Relaxed structures: I4/mcm W5Si3(110) on R-3c Al2O3(01-12)

2 cells of W5Si3(110) on 3 of Al2O3(01-12), with [001] along [01-1-1]; the film is strained by +5.0% and +3.8% in the plane and −2.9% along its normal. The learned potential PET-MAD placed the film on the substrate, for up to three pairs of terminations. DFT then relaxed up to 6 Å on each side of the interface, with the rest of the substrate held and the rest of the film rigid, and the same atoms of each slab alone.

The interface (60 Al, 90 O, 24 Si and 40 W atoms), relaxed in r2SCAN+rVV10:
214
Lattice="0 5.1145 0 -14.2472 0 0 0 0 43.2" pbc="T T F"
O -11.106 1.017 6.612
O -6.357 1.017 6.612
O -1.608 1.017 6.612
O -10.264 3.575 6.614
O -5.515 3.575 6.614
O -0.766 3.575 6.614
Al -9.633 0.123 7.021
Al -4.884 0.123 7.021
Al -0.135 0.123 7.021
Al -11.737 2.68 7.021
Al -6.988 2.68 7.021
Al -2.239 2.68 7.021
O -13.317 1.597 7.527
O -8.568 1.597 7.527
O -3.819 1.597 7.527
O -12.803 4.154 7.527
O -8.053 4.154 7.527
O -3.304 4.154 7.527
Al -11.89 0.474 8.302
Al -7.141 0.474 8.302
Al -2.392 0.474 8.302
Al -14.229 3.032 8.303
Al -9.48 3.032 8.303
Al -4.731 3.032 8.303
O -11.137 2.291 8.752
O -6.388 2.291 8.752
O -1.639 2.291 8.752
O -10.233 4.849 8.752
O -5.484 4.849 8.752
O -0.735 4.849 8.752
O -12.609 0.562 10.028
O -7.86 0.562 10.028
O -3.111 0.562 10.028
O -13.511 3.118 10.029
O -8.762 3.118 10.029
O -4.013 3.118 10.029
Al -11.872 2.348 10.414
Al -7.122 2.348 10.414
Al -2.373 2.348 10.414
Al -9.499 4.905 10.415
Al -4.75 4.905 10.415
Al -0.001 4.905 10.415
O -10.418 1.233 11.122
O -5.669 1.233 11.122
O -0.92 1.233 11.122
O -10.953 3.791 11.122
O -6.203 3.791 11.122
O -1.454 3.791 11.122
Al -11.873 0.119 11.83
Al -7.124 0.119 11.83
Al -2.374 0.119 11.83
Al -9.498 2.676 11.83
Al -4.749 2.676 11.83
Al 0 2.676 11.83
O -12.6 1.909 12.185
O -7.851 1.909 12.185
O -3.102 1.909 12.185
O -13.52 4.466 12.185
O -8.771 4.466 12.185
O -4.022 4.466 12.185
O -11.145 0.206 13.531
O -6.396 0.206 13.531
O -1.647 0.206 13.531
O -10.225 2.763 13.531
O -5.476 2.763 13.531
O -0.727 2.763 13.531
Al -11.873 1.996 13.886
Al -7.124 1.996 13.886
Al -2.374 1.996 13.886
Al -9.498 4.553 13.886
Al -4.749 4.553 13.886
Al 0 4.553 13.886
O -13.327 0.881 14.594
O -8.578 0.881 14.594
O -3.829 0.881 14.594
O -12.793 3.438 14.594
O -8.044 3.438 14.594
O -3.295 3.438 14.594
Al -9.498 2.323 15.302
Al -4.749 2.323 15.302
Al 0 2.323 15.302
Al -11.873 4.881 15.302
Al -7.124 4.881 15.302
Al -2.374 4.881 15.302
O -11.145 1.556 15.657
O -6.396 1.556 15.657
O -1.647 1.556 15.657
O -10.225 4.114 15.657
O -5.476 4.114 15.657
O -0.727 4.114 15.657
O -13.52 2.411 17.003
O -8.771 2.411 17.003
O -4.022 2.411 17.003
O -12.6 4.968 17.003
O -7.851 4.968 17.003
O -3.102 4.968 17.003
Al -11.873 1.643 17.358
Al -7.124 1.643 17.358
Al -2.374 1.643 17.358
Al -9.498 4.201 17.358
Al -4.749 4.201 17.358
Al 0 4.201 17.358
O -10.414 0.53 18.062
O -5.67 0.528 18.065
O -0.918 0.528 18.067
O -10.952 3.085 18.065
O -6.208 3.087 18.063
O -1.457 3.085 18.067
Al -9.501 1.972 18.789
Al -4.748 1.969 18.765
Al -0.006 1.972 18.781
Al -11.874 4.526 18.765
Al -7.121 4.529 18.79
Al -2.369 4.529 18.781
O -12.604 1.204 19.124
O -3.1 1.203 19.133
O -13.521 3.76 19.133
O -4.018 3.761 19.123
O -7.859 1.206 19.159
O -8.763 3.763 19.159
O -10.205 2.05 20.484
O -5.474 2.06 20.454
O -0.738 2.052 20.484
O -11.148 4.617 20.454
O -6.416 4.607 20.485
O -1.637 4.609 20.484
Al -11.876 1.31 20.808
Al -2.36 1.276 20.84
Al -0.014 3.832 20.84
Al -4.746 3.867 20.808
Al -7.136 1.289 20.864
Al -9.486 3.846 20.864
O -3.808 0.166 21.51
O -12.814 2.723 21.51
O -13.361 0.181 21.555
O -3.26 2.739 21.555
O -8.58 0.176 21.672
O -8.042 2.734 21.672
Al -4.718 1.626 22.165
Al -11.903 4.183 22.164
Al -0.073 1.63 22.32
Al -2.302 4.188 22.319
Al -9.511 1.654 22.392
Al -7.111 4.21 22.391
O -6.342 0.836 22.544
O -10.28 3.393 22.545
O -11.208 0.837 22.55
O -5.413 3.394 22.552
O -1.711 0.831 22.652
O -0.664 3.389 22.652
Si -11.869 0.945 24.28
Si -4.749 3.508 24.279
W -3.319 0.905 24.515
W -13.309 3.464 24.515
W -5.935 0.852 24.582
W -10.694 3.415 24.584
W -9.481 0.944 25.433
W -0.082 0.91 25.429
W -7.137 3.51 25.433
W -2.289 3.467 25.429
Si -2.332 0.867 26.716
Si -7.197 0.977 26.698
W -4.742 2.186 26.742
Si -0.04 3.423 26.718
Si -9.423 3.526 26.697
W -11.88 4.745 26.746
W -11.859 2.193 26.795
W -4.76 4.749 26.798
W -9.443 0.905 28.042
W -0.098 0.906 28.017
W -7.179 3.468 28.043
W -2.279 3.461 28.016
Si -11.89 0.903 28.992
W -6.212 0.934 29.024
W -3.268 0.935 29.033
W -13.354 3.49 29.035
W -10.409 3.49 29.022
Si -4.733 3.454 28.992
Si -8.311 2.203 30.027
Si -1.188 2.203 30.031
Si -8.311 4.76 30.031
Si -1.188 4.76 30.027
W -13.34 0.921 31
W -10.407 0.924 30.999
W -6.216 3.479 31
W -3.283 3.481 30.999
Si -4.748 0.923 31.095
Si -11.872 3.481 31.095
W -7.245 0.925 32.02
W -2.252 0.922 32.019
W -9.376 3.479 32.019
W -0.121 3.483 32.02
Si -9.467 0.921 33.342
Si -0.032 0.917 33.341
W -11.874 2.191 33.273
W -4.751 2.212 33.272
Si -7.156 3.474 33.341
Si -2.343 3.478 33.342
W -4.75 4.749 33.273
W -11.875 4.769 33.272
W -7.139 0.923 34.696
W -2.362 0.923 34.7
W -9.486 3.48 34.7
W -0.016 3.481 34.696
W -13.295 0.923 35.608
W -10.449 0.918 35.611
Si -4.748 0.923 35.623
Si -11.872 3.481 35.623
W -6.171 3.481 35.608
W -3.325 3.475 35.611
Si -8.312 2.202 36.625
Si -1.182 2.201 36.631
Si -8.306 4.758 36.631
Si -1.189 4.76 36.625

The strained slab of I4/mcm W5Si3(110) alone (24 Si and 40 W atoms), relaxed in r2SCAN+rVV10:
64
Lattice="0 5.1145 0 -14.2472 0 0 0 0 25.6" pbc="T T F"
Si -11.87 0.999 6.609
Si -4.746 3.556 6.609
W -5.992 1 6.882
W -3.502 0.999 6.883
W -13.116 3.557 6.882
W -10.625 3.556 6.883
W -9.479 0.999 7.751
W -0.012 1 7.751
W -7.136 3.557 7.751
W -2.356 3.557 7.751
Si -7.191 0.999 8.991
Si -2.301 1 8.991
Si -9.425 3.557 8.991
Si -0.067 3.557 8.991
W -11.869 2.282 9.053
W -4.747 2.274 9.053
W -11.871 4.831 9.053
W -4.746 4.84 9.053
W -9.404 0.998 10.325
W -0.089 1.001 10.326
W -7.212 3.558 10.326
W -2.28 3.556 10.325
Si -11.87 0.999 11.283
W -6.227 0.999 11.316
W -3.266 0.999 11.315
W -13.35 3.556 11.316
W -10.389 3.557 11.315
Si -4.747 3.557 11.283
Si -8.308 2.279 12.326
Si -1.185 2.279 12.331
Si -8.308 4.836 12.331
Si -1.185 4.836 12.326
W -13.337 0.997 13.3
W -10.404 1 13.298
W -6.213 3.555 13.3
W -3.28 3.557 13.298
Si -4.745 0.999 13.394
Si -11.868 3.557 13.394
W -7.241 1.001 14.319
W -2.249 0.998 14.319
W -9.373 3.555 14.319
W -0.118 3.559 14.319
Si -9.464 0.997 15.641
Si -0.029 0.993 15.64
W -11.871 2.267 15.572
W -4.748 2.288 15.571
Si -7.153 3.55 15.64
Si -2.34 3.554 15.641
W -11.872 4.845 15.571
W -4.747 4.825 15.572
W -7.136 0.999 16.995
W -2.359 0.999 16.999
W -9.482 3.556 16.999
W -0.013 3.556 16.995
W -13.292 0.999 17.907
W -10.446 0.994 17.91
Si -4.745 0.999 17.922
Si -11.869 3.556 17.922
W -6.168 3.557 17.907
W -3.322 3.551 17.91
Si -8.309 2.278 18.924
Si -1.179 2.277 18.93
Si -8.303 4.834 18.93
Si -1.186 4.835 18.924

The interface (60 Al, 90 O, 24 Si and 40 W atoms), relaxed in r2SCAN+rVV10:
214
Lattice="0 5.1145 0 -14.2472 0 0 0 0 43.2" pbc="T T F"
O -11.106 1.017 6.56
O -6.357 1.017 6.56
O -1.608 1.017 6.56
O -10.264 3.575 6.561
O -5.515 3.575 6.561
O -0.766 3.575 6.561
Al -9.633 0.123 6.969
Al -4.884 0.123 6.969
Al -0.135 0.123 6.969
Al -11.737 2.68 6.969
Al -6.988 2.68 6.969
Al -2.239 2.68 6.969
O -13.317 1.597 7.474
O -8.568 1.597 7.474
O -3.819 1.597 7.474
O -12.803 4.154 7.475
O -8.053 4.154 7.475
O -3.304 4.154 7.475
Al -11.89 0.474 8.249
Al -7.141 0.474 8.249
Al -2.392 0.474 8.249
Al -14.229 3.032 8.25
Al -9.48 3.032 8.25
Al -4.731 3.032 8.25
O -11.137 2.291 8.699
O -6.388 2.291 8.699
O -1.639 2.291 8.699
O -10.233 4.849 8.7
O -5.484 4.849 8.7
O -0.735 4.849 8.7
O -12.609 0.562 9.976
O -7.86 0.562 9.976
O -3.111 0.562 9.976
O -13.511 3.118 9.976
O -8.762 3.118 9.976
O -4.013 3.118 9.976
Al -11.872 2.348 10.361
Al -7.122 2.348 10.361
Al -2.373 2.348 10.361
Al -9.499 4.905 10.363
Al -4.75 4.905 10.363
Al -0.001 4.905 10.363
O -10.418 1.233 11.069
O -5.669 1.233 11.069
O -0.92 1.233 11.069
O -10.953 3.791 11.069
O -6.203 3.791 11.069
O -1.454 3.791 11.069
Al -11.873 0.119 11.777
Al -7.124 0.119 11.777
Al -2.374 0.119 11.777
Al -9.498 2.676 11.777
Al -4.749 2.676 11.777
Al 0 2.676 11.777
O -12.6 1.909 12.133
O -7.851 1.909 12.133
O -3.102 1.909 12.133
O -13.52 4.466 12.133
O -8.771 4.466 12.133
O -4.022 4.466 12.133
O -11.145 0.206 13.478
O -6.396 0.206 13.478
O -1.647 0.206 13.478
O -10.225 2.763 13.478
O -5.476 2.763 13.478
O -0.727 2.763 13.478
Al -11.873 1.996 13.833
Al -7.124 1.996 13.833
Al -2.374 1.996 13.833
Al -9.498 4.553 13.833
Al -4.749 4.553 13.833
Al 0 4.553 13.833
O -13.327 0.881 14.541
O -8.578 0.881 14.541
O -3.829 0.881 14.541
O -12.793 3.438 14.541
O -8.044 3.438 14.541
O -3.295 3.438 14.541
Al -9.498 2.323 15.249
Al -4.749 2.323 15.249
Al 0 2.323 15.249
Al -11.873 4.881 15.249
Al -7.124 4.881 15.249
Al -2.374 4.881 15.249
O -11.145 1.556 15.605
O -6.396 1.556 15.605
O -1.647 1.556 15.605
O -10.225 4.114 15.605
O -5.476 4.114 15.605
O -0.727 4.114 15.605
O -13.52 2.411 16.95
O -8.771 2.411 16.95
O -4.022 2.411 16.95
O -12.6 4.968 16.95
O -7.851 4.968 16.95
O -3.102 4.968 16.95
Al -11.873 1.643 17.305
Al -7.124 1.643 17.305
Al -2.374 1.643 17.305
Al -9.498 4.201 17.305
Al -4.749 4.201 17.305
Al 0 4.201 17.305
O -10.42 0.522 18.023
O -5.676 0.528 17.992
O -0.913 0.53 18.006
O -10.951 3.077 18.028
O -6.21 3.087 18.004
O -1.449 3.096 18.001
Al -9.508 1.965 18.744
Al -4.739 1.959 18.697
Al 0 1.968 18.734
Al -11.86 4.526 18.748
Al -7.133 4.524 18.713
Al -2.372 4.536 18.716
O -12.602 1.188 19.11
O -7.864 1.196 19.09
O -3.086 1.216 19.062
O -13.498 3.76 19.096
O -8.78 3.755 19.105
O -4.025 3.77 19.067
O -5.465 2.023 20.356
O -0.722 2.097 20.408
O -6.416 4.633 20.395
O -1.632 4.651 20.399
O -10.238 1.999 20.458
O -11.145 4.585 20.478
Al -4.785 3.861 20.746
Al -11.923 1.238 20.835
Al -7.079 1.27 20.77
Al -2.317 1.338 20.759
Al -9.477 3.832 20.823
Al 0 3.818 20.779
O -3.823 0.198 21.441
O -8.01 2.694 21.512
O -3.269 2.752 21.485
O -13.322 0.145 21.607
O -8.518 0.131 21.613
O -12.82 2.671 21.593
Al -2.444 4.267 22.108
Al -9.484 1.598 22.188
Al -4.718 1.685 22.151
Al -11.865 4.095 22.323
Al -7.022 4.171 22.262
O -5.466 3.346 22.387
O -10.183 3.319 22.546
O -0.815 3.492 22.502
O -6.244 0.758 22.616
O -1.715 0.871 22.581
Al -14.225 1.617 22.563
O -11.073 0.747 22.66
Si -0.291 4.272 23.953
Si -7.731 2.037 24.285
Si -11.324 0.802 24.507
W -2.807 0.756 24.704
W -9.954 3.315 24.663
Si -4.034 3.334 24.659
W -5.393 0.773 24.784
W -12.604 3.216 24.932
W -13.644 0.856 25.531
W -9.06 0.502 25.627
W -6.418 3.561 25.64
W -1.678 3.252 25.712
Si -6.573 0.745 26.986
Si -1.685 0.809 26.953
W -4.19 2.024 27.01
Si -8.858 3.272 26.967
W -11.346 4.554 27.035
W -4.034 4.602 27.043
W -11.22 1.986 27.051
Si -13.731 3.227 27.065
W -13.724 0.733 28.328
W -8.796 0.721 28.288
W -6.616 3.346 28.27
W -1.737 3.275 28.348
Si -11.26 0.715 29.248
Si -4.165 3.299 29.24
W -5.598 0.749 29.318
W -2.665 0.747 29.318
W -12.722 3.306 29.318
W -9.788 3.305 29.318
Si -7.694 2.027 30.282
Si -0.571 2.027 30.286
Si -7.694 4.584 30.286
Si -0.571 4.585 30.282
W -12.723 0.746 31.256
W -9.79 0.749 31.254
W -5.599 3.303 31.256
W -2.666 3.306 31.254
Si -4.131 0.748 31.35
Si -11.254 3.305 31.35
W -1.648 0.733 32.283
W -6.615 0.765 32.28
W -13.738 3.322 32.28
W -8.771 3.29 32.283
W -11.329 2.027 33.544
W -4.06 2.024 33.549
W -11.184 4.581 33.549
W -4.205 4.584 33.544
Si -13.677 0.75 33.57
Si -8.832 0.739 33.569
Si -6.554 3.307 33.57
Si -1.708 3.296 33.569
W -1.709 0.54 34.959
W -6.558 0.95 34.957
W -8.833 3.097 34.959
W -13.682 3.507 34.957
W -9.856 0.714 35.774
W -12.659 0.779 35.777
W -5.535 3.336 35.777
W -2.733 3.271 35.774
Si -4.133 0.737 35.898
Si -11.256 3.294 35.898
Si -0.571 2.023 36.641
Si -7.694 4.58 36.641

The strained slab of I4/mcm W5Si3(110) alone (24 Si and 40 W atoms), relaxed in r2SCAN+rVV10:
64
Lattice="0 5.1145 0 -14.2472 0 0 0 0 25.92" pbc="T T F"
Si -7.824 2.016 6.693
Si -0.7 4.574 6.693
Si -11.386 0.738 7.306
Si -4.262 3.295 7.306
W -2.882 0.68 7.51
W -5.643 0.795 7.511
W -10.005 3.237 7.51
W -12.766 3.353 7.511
W -9.011 0.514 8.319
W -13.761 0.961 8.319
W -1.887 3.072 8.319
W -6.637 3.518 8.319
Si -6.7 0.705 9.691
Si -1.824 0.771 9.69
W -11.295 2.018 9.684
W -4.352 2.015 9.684
Si -13.824 3.262 9.691
Si -8.948 3.328 9.69
W -11.476 4.572 9.684
W -4.172 4.575 9.684
W -8.924 0.7 10.971
W -13.848 0.775 10.971
W -6.724 3.333 10.971
W -1.8 3.258 10.971
Si -11.386 0.738 11.908
Si -4.263 3.295 11.908
W -5.728 0.739 11.99
W -2.795 0.737 11.99
W -12.852 3.296 11.99
W -9.918 3.294 11.99
Si -7.824 2.017 12.954
Si -0.701 2.017 12.958
Si -7.824 4.574 12.958
Si -0.701 4.574 12.954
W -12.853 0.736 13.927
W -9.92 0.738 13.926
W -5.729 3.293 13.927
W -2.796 3.295 13.926
Si -4.261 0.737 14.021
Si -11.384 3.295 14.021
W -1.778 0.722 14.954
W -6.745 0.755 14.952
W -13.868 3.312 14.952
W -8.901 3.279 14.954
Si -13.807 0.739 16.241
Si -8.962 0.728 16.24
W -11.459 2.017 16.215
W -4.19 2.013 16.221
Si -6.684 3.297 16.241
Si -1.838 3.286 16.24
W -11.314 4.571 16.221
W -4.335 4.574 16.215
W -1.839 0.53 17.63
W -6.688 0.939 17.629
W -8.963 3.087 17.63
W -13.812 3.496 17.629
W -9.986 0.703 18.446
W -12.789 0.768 18.449
W -5.665 3.325 18.449
W -2.863 3.261 18.446
Si -4.263 0.727 18.569
Si -11.386 3.284 18.569
Si -0.701 2.012 19.313
Si -7.824 4.57 19.313

The interface (60 Al, 90 O, 24 Si and 40 W atoms), relaxed in r2SCAN+rVV10:
214
Lattice="0 5.1145 0 -14.2472 0 0 0 0 43.2" pbc="T T F"
O -11.106 1.017 6.615
O -6.357 1.017 6.615
O -1.608 1.017 6.615
O -10.264 3.575 6.616
O -5.515 3.575 6.616
O -0.766 3.575 6.616
Al -9.633 0.123 7.023
Al -4.884 0.123 7.023
Al -0.135 0.123 7.023
Al -11.737 2.68 7.024
Al -6.988 2.68 7.024
Al -2.239 2.68 7.024
O -13.317 1.597 7.529
O -8.568 1.597 7.529
O -3.819 1.597 7.529
O -12.803 4.154 7.529
O -8.053 4.154 7.529
O -3.304 4.154 7.529
Al -11.89 0.474 8.304
Al -7.141 0.474 8.304
Al -2.392 0.474 8.304
Al -14.229 3.032 8.305
Al -9.48 3.032 8.305
Al -4.731 3.032 8.305
O -11.137 2.291 8.754
O -6.388 2.291 8.754
O -1.639 2.291 8.754
O -10.233 4.849 8.755
O -5.484 4.849 8.755
O -0.735 4.849 8.755
O -12.609 0.562 10.03
O -7.86 0.562 10.03
O -3.111 0.562 10.03
O -13.511 3.118 10.031
O -8.762 3.118 10.031
O -4.013 3.118 10.031
Al -11.872 2.348 10.416
Al -7.122 2.348 10.416
Al -2.373 2.348 10.416
Al -9.499 4.905 10.418
Al -4.75 4.905 10.418
Al -0.001 4.905 10.418
O -10.418 1.233 11.124
O -5.669 1.233 11.124
O -0.92 1.233 11.124
O -10.953 3.791 11.124
O -6.203 3.791 11.124
O -1.454 3.791 11.124
Al -11.873 0.119 11.832
Al -7.124 0.119 11.832
Al -2.374 0.119 11.832
Al -9.498 2.676 11.832
Al -4.749 2.676 11.832
Al 0 2.676 11.832
O -12.6 1.909 12.188
O -7.851 1.909 12.188
O -3.102 1.909 12.188
O -13.52 4.466 12.188
O -8.771 4.466 12.188
O -4.022 4.466 12.188
O -11.145 0.206 13.533
O -6.396 0.206 13.533
O -1.647 0.206 13.533
O -10.225 2.763 13.533
O -5.476 2.763 13.533
O -0.727 2.763 13.533
Al -11.873 1.996 13.888
Al -7.124 1.996 13.888
Al -2.374 1.996 13.888
Al -9.498 4.553 13.888
Al -4.749 4.553 13.888
Al 0 4.553 13.888
O -13.327 0.881 14.596
O -8.578 0.881 14.596
O -3.829 0.881 14.596
O -12.793 3.438 14.596
O -8.044 3.438 14.596
O -3.295 3.438 14.596
Al -9.498 2.323 15.304
Al -4.749 2.323 15.304
Al 0 2.323 15.304
Al -11.873 4.881 15.304
Al -7.124 4.881 15.304
Al -2.374 4.881 15.304
O -11.145 1.556 15.659
O -6.396 1.556 15.659
O -1.647 1.556 15.659
O -10.225 4.114 15.659
O -5.476 4.114 15.659
O -0.727 4.114 15.659
O -13.52 2.411 17.005
O -8.771 2.411 17.005
O -4.022 2.411 17.005
O -12.6 4.968 17.005
O -7.851 4.968 17.005
O -3.102 4.968 17.005
Al -11.873 1.643 17.36
Al -7.124 1.643 17.36
Al -2.374 1.643 17.36
Al -9.498 4.201 17.36
Al -4.749 4.201 17.36
Al 0 4.201 17.36
O -10.427 0.529 18.05
O -5.659 0.527 18.046
O -10.963 3.084 18.047
O -6.195 3.086 18.05
O -0.92 0.528 18.094
O -1.455 3.086 18.093
Al -9.49 1.964 18.757
Al -4.757 1.966 18.767
Al 0.001 1.977 18.801
Al -11.865 4.523 18.767
Al -7.132 4.521 18.756
Al -2.376 4.535 18.801
O -7.846 1.2 19.119
O -8.776 3.757 19.118
O -12.618 1.203 19.169
O -3.097 1.205 19.156
O -13.524 3.762 19.156
O -4.004 3.76 19.169
O -10.221 2.034 20.412
O -5.462 2.023 20.435
O -11.159 4.58 20.435
O -6.402 4.59 20.412
O -0.722 2.08 20.541
O -1.652 4.639 20.541
Al -7.126 1.255 20.838
Al -9.495 3.813 20.838
Al -11.826 1.286 20.856
Al -2.385 1.32 20.851
Al -4.796 3.844 20.856
Al -14.237 3.876 20.85
O -8.575 0.144 21.541
O -8.046 2.701 21.54
O -3.808 0.202 21.643
O -12.814 2.76 21.643
O -13.326 0.146 21.656
O -3.298 2.704 21.656
Al -9.538 1.619 22.23
Al -4.884 1.662 22.238
Al -11.739 4.22 22.238
Al -7.083 4.175 22.231
Al -14.144 1.657 22.31
Al -2.478 4.213 22.308
O -11.108 0.799 22.525
O -6.375 0.756 22.533
O -10.248 3.313 22.531
O -5.513 3.355 22.525
O -1.511 0.808 22.71
O -0.864 3.367 22.711
Si -1.278 0.771 24.427
Si -1.099 3.328 24.428
Si -8.355 0.849 24.561
Si -8.27 3.407 24.557
Si -4.684 2.011 25.272
Si -11.941 4.564 25.271
W -13.322 1.987 25.378
W -10.63 2.07 25.369
W -3.303 4.545 25.378
W -5.995 4.628 25.37
W -7.03 2.079 26.332
W -2.368 2.06 26.282
W -9.594 4.629 26.332
W -0.009 4.62 26.283
Si -9.491 2.062 27.624
Si -0.036 2.1 27.647
Si -7.134 4.618 27.624
Si -2.341 4.661 27.647
W -11.893 0.788 27.659
W -4.736 0.808 27.655
W -4.726 3.346 27.66
W -11.893 3.365 27.655
W -7.25 2.077 28.944
W -2.24 2.07 28.947
W -9.375 4.63 28.945
W -0.137 4.631 28.947
Si -4.751 2.077 29.877
Si -11.875 4.635 29.877
W -13.34 2.075 29.971
W -10.407 2.074 29.971
W -6.217 4.633 29.971
W -3.283 4.631 29.971
Si -8.313 0.796 30.935
Si -1.189 0.796 30.939
Si -8.313 3.353 30.939
Si -1.189 3.353 30.935
W -6.221 2.074 31.91
W -3.282 2.075 31.91
W -13.344 4.631 31.91
W -10.405 4.633 31.91
Si -11.873 2.074 31.972
Si -4.749 4.631 31.972
W -9.412 2.073 32.939
W -0.086 2.076 32.935
W -7.21 4.633 32.935
W -2.288 4.63 32.939
W -11.877 0.8 34.195
W -4.753 0.792 34.195
Si -7.207 2.069 34.233
Si -2.293 2.073 34.234
W -11.876 3.349 34.195
W -4.754 3.357 34.195
Si -9.417 4.63 34.234
Si -0.084 4.627 34.233
W -14.208 2.074 35.534
W -9.541 2.076 35.534
W -7.084 4.632 35.534
W -2.418 4.633 35.534
W -3.505 2.071 36.349
W -10.628 4.629 36.349
W -6 2.073 36.35
W -13.124 4.63 36.35
Si -11.874 2.071 36.6
Si -4.75 4.629 36.6

The strained slab of I4/mcm W5Si3(110) alone (24 Si and 40 W atoms), relaxed in r2SCAN+rVV10:
64
Lattice="0 5.1145 0 -14.2472 0 0 0 0 25.6" pbc="T T F"
Si -8.314 0.937 6.739
Si -1.19 0.938 6.736
Si -8.314 3.495 6.736
Si -1.19 3.494 6.739
Si -4.753 2.217 7.591
Si -11.877 4.774 7.592
W -13.278 2.216 7.735
W -10.474 2.216 7.734
W -6.154 4.774 7.735
W -3.35 4.774 7.734
W -7.123 2.218 8.647
W -2.383 2.213 8.647
W -9.506 4.771 8.647
W 0.001 4.775 8.647
W -11.874 0.93 9.989
W -4.755 0.945 9.989
Si -9.477 2.216 9.978
Si -0.028 2.215 9.978
W -11.878 3.501 9.99
W -4.75 3.488 9.989
Si -7.152 4.771 9.978
Si -2.354 4.774 9.978
W -7.258 2.218 11.276
W -2.247 2.213 11.276
W -9.371 4.772 11.276
W -0.135 4.775 11.276
Si -4.753 2.219 12.208
Si -11.877 4.776 12.208
W -13.342 2.217 12.303
W -10.409 2.215 12.303
W -6.219 4.774 12.303
W -3.285 4.772 12.303
Si -8.315 0.937 13.267
Si -1.191 0.937 13.271
Si -8.315 3.495 13.271
Si -1.191 3.495 13.267
W -6.223 2.216 14.242
W -3.284 2.217 14.242
W -13.346 4.773 14.242
W -10.407 4.774 14.242
Si -11.875 2.215 14.304
Si -4.751 4.772 14.304
W -9.414 2.214 15.271
W -0.088 2.217 15.267
W -7.212 4.775 15.267
W -2.29 4.771 15.271
W -11.879 0.941 16.527
W -4.754 0.933 16.527
W -11.878 3.49 16.527
W -4.756 3.498 16.527
Si -7.209 2.211 16.564
Si -2.295 2.214 16.566
Si -9.419 4.771 16.566
Si -0.086 4.768 16.564
W -14.21 2.216 17.866
W -9.543 2.217 17.866
W -7.086 4.773 17.866
W -2.42 4.774 17.866
W -6.002 2.215 18.682
W -3.507 2.213 18.681
W -13.126 4.772 18.682
W -10.63 4.77 18.681
Si -11.876 2.213 18.932
Si -4.752 4.77 18.932
